Relaxed structures from a DFT study of AlCl3 adsorbed on bare monoclinic ZrO2(001)

They can include metastable forms and reference structures, such as a clean host or a free molecule. Learned potentials proposed many of the starting structures, and made any amorphous part.

A slab (1 Al, 3 Cl, 64 O and 32 Zr atoms), relaxed in r2SCAN+rVV10 with the first 24 atoms held:
100
Lattice="10.2553 0 0 0 10.4642 0 0 0 31" pbc="T T F"
O 4.068 3.734 5
O 9.196 3.734 5
O 4.068 8.966 5
O 9.196 8.966 5
O 1.314 1.067 5.239
O 6.441 1.067 5.239
O 1.314 6.299 5.239
O 6.441 6.299 5.239
Zr 2.827 5.001 5.897
Zr 7.954 5.001 5.897
Zr 2.827 10.233 5.897
Zr 7.954 10.233 5.897
Zr 0.121 2.426 6.085
Zr 5.249 2.426 6.085
Zr 0.121 7.658 6.085
Zr 5.249 7.658 6.085
O 1.55 3.726 6.686
O 6.678 3.726 6.686
O 1.55 8.959 6.686
O 6.678 8.959 6.686
O 3.697 1.302 6.989
O 8.825 1.302 6.989
O 3.697 6.534 6.989
O 8.825 6.534 6.989
O 3.954 3.993 7.611
O 9.076 3.983 7.616
O 3.957 9.216 7.612
O 9.084 9.226 7.591
O 0.927 1.591 7.976
O 6.061 1.571 7.976
O 0.932 6.814 7.958
O 6.066 6.803 7.959
Zr 2.491 2.84 8.503
Zr 7.609 2.845 8.514
Zr 2.494 8.066 8.507
Zr 7.629 8.063 8.488
Zr 4.811 0.222 8.818
Zr 9.937 0.234 8.81
Zr 4.801 5.48 8.807
Zr 9.955 5.457 8.802
O 1.262 9.45 9.315
O 1.237 4.171 9.35
O 6.337 4.182 9.359
O 6.326 9.36 9.375
O 3.27 1.326 9.744
O 8.383 1.326 9.745
O 3.267 6.547 9.713
O 8.413 6.552 9.724
O 3.611 3.898 10.245
O 3.649 9.141 10.249
O 8.755 9.129 10.16
O 8.712 3.89 10.255
O 0.562 6.281 10.594
O 5.678 6.329 10.642
O 0.498 1.039 10.675
O 5.651 1.043 10.652
Zr 7.227 10.22 11.149
Zr 2.099 5.037 11.161
Zr 7.19 4.995 11.173
Zr 2.099 10.24 11.162
Zr 9.546 7.631 11.414
Zr 4.38 2.387 11.468
Zr 9.477 2.372 11.511
Zr 4.512 7.716 11.522
O 0.901 8.823 11.91
O 5.901 3.674 12.035
O 0.723 3.76 12.017
O 5.998 8.996 12.191
O 2.997 6.577 12.337
O 8.009 1.185 12.408
O 2.842 1.346 12.393
O 8.046 6.504 12.364
O 8.512 9.051 12.77
O 8.254 3.91 12.973
O 3.133 4.015 12.959
O 3.176 9.299 12.959
O 0.24 6.73 13.228
O 5.245 1.516 13.322
O 0.1 1.589 13.332
O 5.413 6.805 13.333
Zr 1.727 7.992 13.804
Zr 1.509 2.924 13.855
Zr 6.668 2.854 13.922
Zr 7.052 7.955 13.918
Zr 9.211 0.051 14.04
Zr 9.253 5.402 14.015
Zr 4.082 5.513 14.041
Zr 3.799 0.457 14.172
O 0.547 9.413 14.605
O 5.555 4.235 14.734
O 0.386 4.216 14.824
O 2.724 6.611 14.934
O 2.549 1.641 15.015
O 8.022 6.595 14.986
O 7.989 1.641 15.064
O 7.622 9.591 15.127
Cl 4.794 8.89 15.454
Al 7.242 0.494 16.201
Cl 5.27 1.462 16.371
Cl 8.103 0.265 18.09

A slab (1 Al, 3 Cl, 64 O and 32 Zr atoms), relaxed in r2SCAN+rVV10 with the first 24 atoms held:
100
Lattice="10.2553 0 0 0 10.4642 0 0 0 31" pbc="T T F"
O 4.068 3.734 5
O 9.196 3.734 5
O 4.068 8.966 5
O 9.196 8.966 5
O 1.314 1.067 5.239
O 6.441 1.067 5.239
O 1.314 6.299 5.239
O 6.441 6.299 5.239
Zr 2.827 5.001 5.897
Zr 7.954 5.001 5.897
Zr 2.827 10.233 5.897
Zr 7.954 10.233 5.897
Zr 0.121 2.426 6.085
Zr 5.249 2.426 6.085
Zr 0.121 7.658 6.085
Zr 5.249 7.658 6.085
O 1.55 3.726 6.686
O 6.678 3.726 6.686
O 1.55 8.959 6.686
O 6.678 8.959 6.686
O 3.697 1.302 6.989
O 8.825 1.302 6.989
O 3.697 6.534 6.989
O 8.825 6.534 6.989
O 3.948 3.989 7.619
O 9.079 3.996 7.611
O 3.957 9.226 7.606
O 9.085 9.214 7.608
O 0.937 1.575 7.962
O 6.051 1.594 7.978
O 0.93 6.81 7.976
O 6.056 6.817 7.971
Zr 2.484 2.842 8.509
Zr 7.615 2.845 8.5
Zr 2.5 8.065 8.498
Zr 7.623 8.066 8.504
Zr 4.81 0.237 8.814
Zr 9.947 0.226 8.801
Zr 4.814 5.465 8.814
Zr 9.926 5.476 8.818
O 6.356 4.179 9.348
O 1.226 9.391 9.342
O 6.393 9.454 9.308
O 1.209 4.175 9.351
O 3.263 1.329 9.741
O 8.4 1.33 9.728
O 3.278 6.561 9.729
O 8.394 6.563 9.731
O 8.731 3.901 10.238
O 3.637 9.132 10.221
O 3.586 3.888 10.261
O 8.777 9.145 10.253
O 0.533 1.041 10.618
O 5.663 6.27 10.637
O 5.633 1.033 10.68
O 0.518 6.275 10.679
Zr 2.05 4.97 11.179
Zr 7.209 5.007 11.169
Zr 2.095 10.228 11.155
Zr 7.219 10.235 11.151
Zr 9.505 2.371 11.443
Zr 4.342 2.37 11.513
Zr 4.408 7.619 11.466
Zr 9.59 7.692 11.518
O 6.054 8.811 11.928
O 0.789 3.634 12.033
O 5.87 3.72 12.022
O 0.927 8.88 12.073
O 2.93 6.448 12.349
O 2.906 1.179 12.402
O 8.021 1.262 12.371
O 8.086 6.523 12.364
O 3.335 9.068 12.928
O 3.135 3.831 13.019
O 8.271 3.97 12.965
O 8.443 9.181 13.029
O 0.143 1.489 13.216
O 5.228 1.583 13.348
O 5.315 6.768 13.314
O 0.208 6.859 13.381
Zr 6.878 7.975 13.818
Zr 1.514 2.781 13.933
Zr 6.672 2.885 13.876
Zr 4.069 5.382 14.028
Zr 1.796 7.976 13.95
Zr 4.174 0.063 14.09
Zr 9.198 5.491 14.053
Zr 9.06 0.373 14.153
O 5.867 9.494 14.577
O 0.448 4.246 14.673
O 5.519 4.186 14.814
O 7.685 1.522 14.935
O 2.698 6.438 14.93
O 0.659 9.541 14.875
O 7.957 6.69 14.996
O 2.641 1.192 15.054
Cl 3.37 8.987 16.012
Al 1.581 0.097 16.069
Cl 10.24 1.725 16.165
Cl 1.503 10.275 18.183

A slab (1 Al, 3 Cl, 64 O and 32 Zr atoms), relaxed in r2SCAN+rVV10 with the first 24 atoms held:
100
Lattice="10.2553 0 0 0 10.4642 0 0 0 31" pbc="T T F"
O 4.068 3.734 5
O 9.196 3.734 5
O 4.068 8.966 5
O 9.196 8.966 5
O 1.314 1.067 5.239
O 6.441 1.067 5.239
O 1.314 6.299 5.239
O 6.441 6.299 5.239
Zr 2.827 5.001 5.897
Zr 7.954 5.001 5.897
Zr 2.827 10.233 5.897
Zr 7.954 10.233 5.897
Zr 0.121 2.426 6.085
Zr 5.249 2.426 6.085
Zr 0.121 7.658 6.085
Zr 5.249 7.658 6.085
O 1.55 3.726 6.686
O 6.678 3.726 6.686
O 1.55 8.959 6.686
O 6.678 8.959 6.686
O 3.697 1.302 6.989
O 8.825 1.302 6.989
O 3.697 6.534 6.989
O 8.825 6.534 6.989
O 3.954 3.975 7.602
O 9.073 3.994 7.615
O 3.952 9.23 7.595
O 9.082 9.216 7.624
O 0.944 6.798 7.941
O 6.078 6.802 7.936
O 0.939 1.562 7.983
O 6.05 1.591 7.978
Zr 2.491 2.836 8.512
Zr 7.611 2.842 8.509
Zr 2.496 8.062 8.486
Zr 7.615 8.071 8.517
Zr 4.798 0.242 8.822
Zr 9.948 0.217 8.83
Zr 4.846 5.445 8.779
Zr 9.922 5.491 8.796
O 1.201 4.172 9.34
O 6.38 9.457 9.322
O 6.349 4.146 9.387
O 1.19 9.346 9.397
O 8.408 1.336 9.738
O 3.31 6.54 9.689
O 8.409 6.562 9.716
O 3.239 1.317 9.78
O 3.587 3.863 10.226
O 3.624 9.131 10.159
O 8.715 3.914 10.257
O 8.774 9.161 10.274
O 5.736 6.313 10.535
O 0.588 6.363 10.588
O 0.516 1.036 10.689
O 5.625 1.065 10.674
Zr 2.087 5.008 11.105
Zr 7.205 5.041 11.196
Zr 2.091 10.194 11.191
Zr 7.231 10.278 11.161
Zr 4.468 7.646 11.372
Zr 9.492 2.403 11.464
Zr 9.674 7.718 11.513
Zr 4.309 2.34 11.559
O 6.059 8.861 11.919
O 0.724 3.77 12.02
O 5.744 3.834 12.105
O 0.902 8.96 12.221
O 2.989 6.473 12.278
O 8.157 6.587 12.342
O 7.928 1.396 12.36
O 2.855 1.137 12.496
O 3.452 8.985 12.77
O 3.112 3.864 12.886
O 8.236 4.047 12.972
O 8.361 9.278 13.045
O 5.482 6.678 13.125
O 0.088 1.635 13.345
O 0.332 6.735 13.27
O 5.211 1.508 13.361
Zr 6.72 2.791 13.848
Zr 6.857 8.011 13.79
Zr 1.437 3.012 13.851
Zr 4.388 5.193 13.862
Zr 2.082 7.664 13.885
Zr 9.175 5.578 14.07
Zr 4.054 10.401 14.113
Zr 8.999 0.422 14.233
O 5.634 9.364 14.653
O 0.32 4.25 14.786
O 5.698 4.137 14.865
O 3.168 6.341 14.866
O 7.887 6.753 14.965
O 7.743 1.641 15.075
O 2.464 9.383 15.071
Cl 2.977 1.944 15.597
O 10.105 10.239 15.641
Cl 0.649 7.329 16.22
Al 1.225 9.488 16.348
Cl 1.905 10.029 18.243

A slab (64 O and 32 Zr atoms), relaxed in r2SCAN+rVV10 with the first 24 atoms held:
96
Lattice="10.2553 0 0 0 10.4642 0 0 0 27" pbc="T T F"
O 4.068 3.734 5
O 9.196 3.734 5
O 4.068 8.966 5
O 9.196 8.966 5
O 1.314 1.067 5.239
O 6.441 1.067 5.239
O 1.314 6.299 5.239
O 6.441 6.299 5.239
Zr 2.827 5.001 5.897
Zr 7.954 5.001 5.897
Zr 2.827 10.233 5.897
Zr 7.954 10.233 5.897
Zr 0.121 2.426 6.085
Zr 5.249 2.426 6.085
Zr 0.121 7.658 6.085
Zr 5.249 7.658 6.085
O 1.55 3.726 6.686
O 6.678 3.726 6.686
O 1.55 8.959 6.686
O 6.678 8.959 6.686
O 3.697 1.302 6.989
O 8.825 1.302 6.989
O 3.697 6.534 6.989
O 8.825 6.534 6.989
O 3.953 3.989 7.613
O 9.08 3.989 7.613
O 3.953 9.221 7.613
O 9.08 9.221 7.613
O 0.932 1.581 7.968
O 6.06 1.581 7.967
O 0.932 6.814 7.968
O 6.06 6.813 7.967
Zr 2.489 2.84 8.505
Zr 7.617 2.84 8.506
Zr 2.489 8.072 8.505
Zr 7.617 8.072 8.506
Zr 4.812 0.236 8.81
Zr 9.939 0.236 8.81
Zr 4.811 5.468 8.81
Zr 9.939 5.468 8.81
O 1.23 4.183 9.34
O 6.358 4.184 9.34
O 1.23 9.416 9.341
O 6.358 9.415 9.341
O 3.274 1.331 9.731
O 8.402 1.331 9.732
O 3.274 6.564 9.732
O 8.402 6.563 9.732
O 3.614 3.9 10.25
O 8.741 3.9 10.25
O 3.613 9.132 10.25
O 8.741 9.132 10.25
O 0.529 1.049 10.642
O 5.657 1.048 10.642
O 0.529 6.28 10.643
O 5.657 6.28 10.642
Zr 2.077 4.996 11.172
Zr 7.204 4.996 11.172
Zr 2.077 10.228 11.172
Zr 7.204 10.228 11.172
Zr 4.399 2.393 11.477
Zr 9.526 2.393 11.478
Zr 4.399 7.625 11.478
Zr 9.526 7.625 11.478
O 0.829 3.651 12.014
O 5.957 3.651 12.013
O 0.829 8.883 12.014
O 5.956 8.883 12.014
O 2.934 1.243 12.368
O 8.062 1.243 12.369
O 2.934 6.475 12.368
O 8.062 6.475 12.369
O 3.192 3.931 12.993
O 8.319 3.931 12.993
O 3.191 9.163 12.993
O 8.32 9.163 12.993
O 0.206 1.51 13.299
O 5.334 1.51 13.298
O 0.206 6.743 13.299
O 5.334 6.742 13.299
Zr 1.637 2.81 13.898
Zr 6.764 2.81 13.898
Zr 1.637 8.042 13.898
Zr 6.765 8.041 13.898
Zr 4.058 0.234 14.086
Zr 9.185 0.234 14.086
Zr 4.058 5.466 14.086
Zr 9.186 5.466 14.086
O 0.446 4.168 14.741
O 5.572 4.169 14.741
O 0.445 9.401 14.741
O 5.573 9.4 14.741
O 2.817 1.501 14.981
O 7.944 1.501 14.981
O 2.816 6.733 14.982
O 7.944 6.733 14.982
